Relaxed structures: Fm-3m NiSi2(110) on P4/nmm InBi(001)

6 cells of NiSi2(110) on 5 of InBi(001), with [1-10] along [120]; the film is strained by +1.2% and −4.5% in the plane and +1.4% along its normal. The learned potential PET-MAD placed the film on the substrate, for up to three pairs of terminations. DFT then relaxed up to 6 Å on each side of the interface, with the rest of the substrate held and the rest of the film rigid, and the same atoms of each slab alone.

The interface (30 Bi, 30 In, 42 Ni and 84 Si atoms), relaxed in r2SCAN+rVV10:
186
Lattice="4.8673 9.7347 0 -9.7347 4.8673 0 0 0 43.2" pbc="T T F"
Bi -4.854 2.441 7.613
Bi 0.013 2.441 7.613
Bi -4.854 7.308 7.613
Bi 0.013 7.308 7.613
Bi -4.854 12.176 7.613
In 0.003 0.005 9.403
In -2.421 2.437 9.4
In -4.865 4.872 9.403
In 0.002 4.872 9.403
In -7.288 7.305 9.4
In -2.421 7.305 9.4
In 2.447 7.305 9.4
In -4.865 9.74 9.403
In 0.002 9.74 9.403
In -2.421 12.172 9.4
Bi -7.302 4.871 11.285
Bi -2.435 4.871 11.285
Bi 2.433 4.871 11.285
Bi -2.435 9.739 11.285
Bi 2.433 9.738 11.285
Bi -4.867 2.434 12.609
Bi 0 2.434 12.609
Bi -4.867 7.301 12.609
Bi 0 7.301 12.609
Bi -4.867 12.168 12.609
In 0 0 14.506
In -2.434 2.434 14.506
In -4.867 4.867 14.506
In 0 4.867 14.506
In -7.301 7.301 14.506
In -2.434 7.301 14.506
In 2.434 7.301 14.506
In -4.867 9.735 14.506
In 0 9.735 14.506
In -2.434 12.168 14.506
Bi -7.301 4.867 16.404
Bi -2.434 4.867 16.404
Bi 2.434 4.867 16.404
Bi -2.434 9.735 16.404
Bi 2.434 9.735 16.404
Bi -4.654 7.26 17.748
Bi -0.207 12.203 17.74
Bi 0.016 2.446 17.807
Bi -4.906 12.385 17.928
Bi 0.024 7.079 17.954
In -2.556 2.258 19.438
In -7.151 7.449 19.467
In -0.082 9.708 19.474
In -4.714 9.76 19.477
In -4.858 4.857 19.64
In 2.443 7.282 19.809
In -2.471 12.265 19.847
In -0.099 0.141 19.874
In 0.144 4.721 19.912
In -2.399 7.161 19.871
Bi -7.263 5.197 21.449
Bi -2.444 4.486 21.453
Bi -6.923 9.706 21.541
Bi 2.135 9.738 21.533
Bi -2.385 9.717 21.56
Si -4.523 2.663 24.009
Si -6.737 3.701 24.041
Si -2.87 5.988 24.039
Si -5.087 7.026 24.007
Si 1.37 7.797 24.046
Si -1.081 9.072 24.032
Si -3.663 10.349 24.036
Si -6.114 11.628 24.046
Si -1.768 1.415 24.067
Ni -2.384 3.657 24.059
Si -0.226 4.571 24.06
Si -9.387 5.114 24.065
Ni -7.228 6.03 24.058
Si -7.84 8.273 24.068
Ni -5.723 9.29 24.068
Ni 0.982 10.135 24.064
Ni -0.713 6.822 24.177
Ni -4.028 12.6 24.179
Si -3.553 4.222 25.923
Si -6.056 5.466 25.921
Si -4.469 8.707 25.893
Si 2.075 9.532 25.94
Ni -2.371 9.711 25.936
Si -6.817 9.892 25.941
Si -0.272 10.714 25.893
Si -1.223 3.07 25.96
Si 0.441 6.262 26.011
Si -8.387 6.618 25.96
Si -1.916 7.448 25.978
Si -2.824 11.975 25.979
Si -5.182 13.162 26.013
Ni -0.744 0.816 26.122
Ni -5.609 3.212 26.089
Ni 0.869 4.006 26.121
Ni -3.999 6.476 26.086
Ni 2.497 7.278 26.101
Si -1.946 1.392 27.941
Si -4.433 2.629 27.933
Ni -2.383 3.642 27.931
Si -6.788 3.804 27.931
Si -0.315 4.625 27.945
Si -9.293 5.063 27.945
Si -2.819 5.885 27.929
Ni -7.224 6.047 27.93
Si -5.174 7.06 27.932
Si 1.311 7.871 27.94
Si -7.661 8.298 27.941
Si -1.211 9.127 27.883
Ni -5.598 9.309 27.908
Ni 0.858 10.114 27.908
Si -3.529 10.296 27.883
Si -6.051 11.553 27.939
Ni -0.756 6.878 27.954
Ni -3.985 12.544 27.955
Ni -0.747 0.788 29.845
Si -1.192 3.04 29.845
Ni -5.615 3.222 29.845
Ni 0.875 4.033 29.845
Si -3.547 4.217 29.846
Si -6.059 5.473 29.845
Si 0.43 6.285 29.845
Ni -3.992 6.467 29.845
Si -8.415 6.65 29.846
Ni 2.498 7.278 29.845
Si -1.925 7.462 29.846
Si -4.437 8.718 29.845
Si 2.053 9.529 29.845
Ni -2.37 9.711 29.845
Si -6.792 9.895 29.846
Si -0.303 10.707 29.846
Si -2.814 11.963 29.845
Si -5.17 13.14 29.846
Si -1.937 1.387 31.743
Si -4.421 2.628 31.744
Ni -2.369 3.63 31.743
Si -6.805 3.821 31.743
Si -0.315 4.632 31.743
Si -9.288 5.062 31.744
Si -2.798 5.873 31.744
Ni -7.236 6.063 31.743
Ni -0.746 6.875 31.743
Si -5.182 7.065 31.743
Si 1.307 7.877 31.743
Si -7.666 8.307 31.744
Si -1.176 9.118 31.744
Ni -5.614 9.308 31.743
Ni 0.876 10.12 31.743
Si -3.56 10.31 31.743
Si -6.043 11.552 31.744
Ni -3.991 12.553 31.743
Ni -0.746 0.794 33.561
Ni -5.613 3.227 33.561
Ni 0.876 4.039 33.561
Ni -3.991 6.472 33.561
Ni 2.499 7.284 33.561
Ni -2.368 9.717 33.561
Si -1.185 3.042 33.714
Si -3.551 4.225 33.715
Si -6.052 5.476 33.714
Si 0.437 6.287 33.714
Si -8.418 6.659 33.715
Si -1.928 7.47 33.715
Si -4.43 8.721 33.714
Si 2.06 9.532 33.714
Si -6.796 9.904 33.715
Si -0.306 10.715 33.715
Si -2.808 11.966 33.714
Si -5.173 13.148 33.715
Ni -2.366 3.638 35.529
Ni -7.233 6.072 35.529
Ni -0.744 6.883 35.529
Ni -5.611 9.317 35.529
Ni 0.879 10.128 35.529
Ni -3.988 12.562 35.529
Si -1.846 1.348 35.631
Si -4.509 2.682 35.635
Si -6.713 3.782 35.631
Si -0.224 4.593 35.631
Si -9.376 5.116 35.635
Si -2.887 5.927 35.635
Si -5.091 7.027 35.631
Si 1.399 7.838 35.631
Si -7.754 8.361 35.635
Si -1.264 9.172 35.635
Si -3.468 10.271 35.631
Si -6.131 11.605 35.635

The strained slab of Fm-3m NiSi2(110) alone (42 Ni and 84 Si atoms), relaxed in r2SCAN+rVV10:
126
Lattice="4.8673 9.7347 0 -9.7347 4.8673 0 0 0 25.6" pbc="T T F"
Si -1.837 1.331 6.99
Si -4.512 2.669 6.99
Si -6.704 3.765 6.99
Si -0.214 4.576 6.99
Si -9.379 5.103 6.989
Si -2.889 5.914 6.989
Si -5.082 7.01 6.99
Si 1.408 7.821 6.99
Si -7.757 8.348 6.989
Si -1.267 9.159 6.989
Si -3.459 10.255 6.99
Si -6.134 11.592 6.989
Ni -2.363 3.623 7.083
Ni -7.23 6.057 7.082
Ni -0.74 6.867 7.083
Ni -5.608 9.301 7.083
Ni 0.882 10.113 7.082
Ni -3.985 12.546 7.082
Si -1.186 3.033 8.908
Si -3.54 4.21 8.908
Si -6.054 5.467 8.908
Si 0.436 6.278 8.908
Si -8.407 6.644 8.908
Si -1.917 7.455 8.908
Si -4.431 8.712 8.908
Si 2.058 9.523 8.908
Si -6.785 9.889 8.908
Si -0.295 10.7 8.908
Si -2.809 11.957 8.908
Si -5.162 13.133 8.908
Ni -0.741 0.783 9.047
Ni -5.608 3.216 9.047
Ni 0.882 4.027 9.047
Ni -3.985 6.461 9.047
Ni 2.504 7.272 9.047
Ni -2.363 9.706 9.047
Si -1.924 1.372 10.891
Si -4.426 2.623 10.891
Ni -2.364 3.62 10.886
Si -6.791 3.806 10.891
Si -0.301 4.617 10.891
Si -9.293 5.057 10.891
Si -2.803 5.868 10.891
Ni -7.231 6.054 10.886
Ni -0.741 6.865 10.886
Si -5.169 7.051 10.891
Si 1.321 7.862 10.891
Si -7.671 8.302 10.891
Si -1.181 9.113 10.891
Ni -5.609 9.299 10.886
Ni 0.881 10.11 10.886
Si -3.546 10.296 10.891
Si -6.048 11.547 10.891
Ni -3.986 12.544 10.886
Ni -0.742 0.78 12.802
Si -1.186 3.031 12.802
Ni -5.609 3.213 12.802
Ni 0.881 4.024 12.802
Si -3.542 4.208 12.803
Si -6.054 5.465 12.802
Si 0.436 6.276 12.802
Ni -3.987 6.458 12.802
Si -8.409 6.642 12.803
Ni 2.503 7.269 12.802
Si -1.919 7.453 12.803
Si -4.431 8.71 12.802
Si 2.058 9.521 12.802
Ni -2.364 9.703 12.802
Si -6.787 9.887 12.803
Si -0.297 10.698 12.803
Si -2.809 11.954 12.802
Si -5.164 13.132 12.803
Si -1.932 1.378 14.7
Si -4.415 2.62 14.701
Ni -2.363 3.621 14.701
Si -6.799 3.812 14.7
Si -0.309 4.623 14.7
Si -9.283 5.054 14.701
Si -2.793 5.865 14.701
Ni -7.23 6.055 14.701
Ni -0.741 6.866 14.701
Si -5.177 7.057 14.7
Si 1.313 7.868 14.7
Si -7.66 8.299 14.701
Si -1.17 9.11 14.701
Ni -5.608 9.3 14.701
Ni 0.882 10.111 14.701
Si -3.554 10.302 14.7
Si -6.038 11.543 14.701
Ni -3.986 12.545 14.701
Ni -0.74 0.785 16.518
Ni -5.608 3.219 16.518
Ni 0.882 4.03 16.518
Ni -3.985 6.464 16.518
Ni 2.505 7.275 16.518
Ni -2.363 9.709 16.518
Si -1.179 3.034 16.671
Si -3.545 4.216 16.672
Si -6.047 5.468 16.671
Si 0.443 6.279 16.671
Si -8.412 6.65 16.672
Si -1.923 7.461 16.672
Si -4.424 8.712 16.671
Si 2.065 9.524 16.671
Si -6.79 9.895 16.672
Si -0.3 10.706 16.672
Si -2.802 11.957 16.671
Si -5.168 13.14 16.672
Ni -2.36 3.63 18.486
Ni -7.228 6.063 18.486
Ni -0.738 6.875 18.486
Ni -5.605 9.308 18.486
Ni 0.885 10.12 18.486
Ni -3.983 12.553 18.486
Si -1.84 1.339 18.588
Si -4.503 2.673 18.592
Si -6.708 3.773 18.588
Si -0.218 4.584 18.588
Si -9.371 5.107 18.592
Si -2.881 5.918 18.592
Si -5.085 7.018 18.588
Si 1.404 7.829 18.588
Si -7.748 8.352 18.592
Si -1.258 9.163 18.592
Si -3.463 10.263 18.588
Si -6.126 11.597 18.592
